Relaxed structures from a DFT study of gaseous As(O)H2; name: dihydridooxoarsenic

They can include metastable forms and fragments. An ion may have rearranged or come apart. Learned potentials proposed many of the starting structures.

The neutral form of As(O)H2 (1 As, 2 H and 1 O atoms, doublet), relaxed in ωB97X-D3(BJ):
4
pbc="F F F"
As -0.396 -0.043 -0.255
O 0.91 -0.866 -0.89
H 0.034 1.399 -0.045
H -0.548 -0.49 1.19

The cation of As(O)H2 (1 As, 2 H and 1 O atoms, charge +1, singlet), relaxed in ωB97X-D3(BJ):
4
pbc="F F F"
As -0.002 0.002 0.002
O 0.869 -0.902 -0.955
H -0.102 1.488 -0.202
H -0.765 -0.588 1.155

The anion of As(O)H2 (1 As, 2 H and 1 O atoms, charge -1, singlet), relaxed in ωB97X-D3(BJ):
4
pbc="F F F"
As -0.44 -0.07 -0.36
O 0.946 -0.882 -0.885
H 0.059 1.366 0.069
H -0.565 -0.415 1.176
